Relaxed structures: YAs on CdTe(110)

The contact is strained to fit the semiconductor's face, in one or more orientations, and the learned potential PET-MAD chose the terminations. DFT then relaxed each cell, with the semiconductor's middle held.

A periodic cell with two interfaces (As26Cd36Te38Y29), relaxed in r2SCAN:
129
Lattice="4.6391 6.5606 0 -9.2781 6.5606 0 2.9353 -2.5957 43.0484" pbc="T T T"
Cd 0 0 0
Te -2.32 1.64 0
Cd -4.639 6.561 0
Cd 0 6.561 0
Te -6.959 8.201 0
Te -2.32 8.201 0
Cd -2.319 3.28 2.32
Cd 2.32 3.28 2.32
Te -4.639 4.92 2.32
Te 0 4.92 2.32
Cd -2.319 9.841 2.32
Te -4.639 11.481 2.32
Cd 0 0 4.639
Te -2.32 1.64 4.639
Cd -4.639 6.561 4.639
Cd 0 6.561 4.639
Te -6.959 8.201 4.639
Te -2.319 8.201 4.639
Cd 2.272 3.314 6.937
Te -4.649 4.799 6.875
Te -4.674 11.534 6.941
Te 0.017 5.028 7.004
Cd -2.411 9.821 6.962
Cd -2.235 3.272 7.065
Cd -4.737 6.607 9.017
Te -2.32 8.07 9.173
Te -6.978 8.249 9.253
Cd 0.228 6.71 9.397
Cd 0.156 -0.227 9.594
Te -2.164 1.887 9.583
Cd 3.246 4.166 10.632
Cd -3.245 10.244 10.842
Te 0.679 4.827 11.422
Te -5.532 5.158 11.514
Cd -3.289 3.402 11.741
Cd -4.571 8.604 12.727
Cd 1.643 5.944 13.82
Te -2.264 5.094 13.904
Te 0.054 8.395 13.91
Te 2.128 1.925 13.982
Te 4.488 5.386 14.004
Y -2.145 10.497 14.131
Cd -0.172 3.406 14.751
Te -3.543 8.428 15.978
Y -3.481 3.525 16.332
Y 3.336 3.625 16.308
As -5.828 5.206 16.334
Y -1.109 6.749 16.317
Y 1.096 0.303 16.397
As 1.134 5.223 16.407
As -1.278 1.797 16.477
As 2.296 1.925 18.412
Y -0.062 3.521 18.448
As -2.367 5.201 18.377
As 4.588 5.162 18.428
Y -4.713 6.79 18.43
As -0.069 8.45 18.39
Y -2.351 10.132 18.402
Y 2.278 6.832 18.507
Y 1.11 0.265 20.525
Y -3.53 3.538 20.51
Y 3.434 3.544 20.518
As -5.849 5.178 20.497
As 1.1 5.17 20.547
Y -1.211 6.824 20.502
As -3.531 8.459 20.474
As -1.207 1.907 20.559
As 2.271 1.901 22.618
Y -0.048 3.543 22.622
As -2.371 5.181 22.594
As 4.591 5.185 22.616
Y -4.688 6.823 22.579
Y 2.267 6.822 22.624
As -0.052 8.464 22.597
Y -2.375 10.096 22.575
Y 1.102 0.261 24.678
As -1.203 1.909 24.728
Y -3.526 3.543 24.667
Y 3.429 3.55 24.677
As -5.858 5.175 24.661
As 1.107 5.177 24.727
Y -1.211 6.82 24.663
As -3.534 8.464 24.669
Y -4.697 6.81 26.696
Y -2.379 10.1 26.741
As 2.255 1.908 26.817
Y -0.061 3.563 26.809
As -2.381 5.183 26.798
As 4.601 5.181 26.847
Y 2.27 6.82 26.784
As -0.048 8.475 26.776
Y 1.203 0.261 28.823
Y 3.376 3.502 28.837
Y -3.602 3.562 28.832
As -5.839 5.218 28.843
Y -1.217 6.856 28.793
As -3.596 8.411 28.776
As 1.159 5.204 28.872
Te -1.213 1.838 29.159
Cd -2.531 10.095 30.435
Cd -4.53 6.732 30.749
Te -2.19 5.06 31.021
Te 2.422 1.77 31.278
Cd 0.7 5.94 31.306
Te -0.164 8.724 31.396
Te 5.32 4.929 32.479
Cd 3.103 3.487 33.395
Cd -1.602 10.291 33.607
Cd -1.893 4.526 33.889
Te -4.37 5.818 33.896
Te 0.86 5.292 33.99
Te -1.788 2.436 35.958
Te 2.976 2.402 36.064
Cd 0.629 7.234 36.068
Te -1.713 8.853 36.059
Cd -4.06 7.279 36.207
Cd 0.574 1.1 36.513
Cd -1.704 3.965 38.409
Cd 2.935 3.965 38.409
Te -4.023 5.605 38.409
Te 0.616 5.605 38.409
Te 5.255 5.605 38.409
Cd -1.704 10.526 38.409
Cd 0.616 0.685 40.729
Te -1.704 2.325 40.729
Te 2.935 2.325 40.729
Cd -4.023 7.245 40.729
Cd 0.616 7.245 40.729
Te -1.704 8.885 40.729
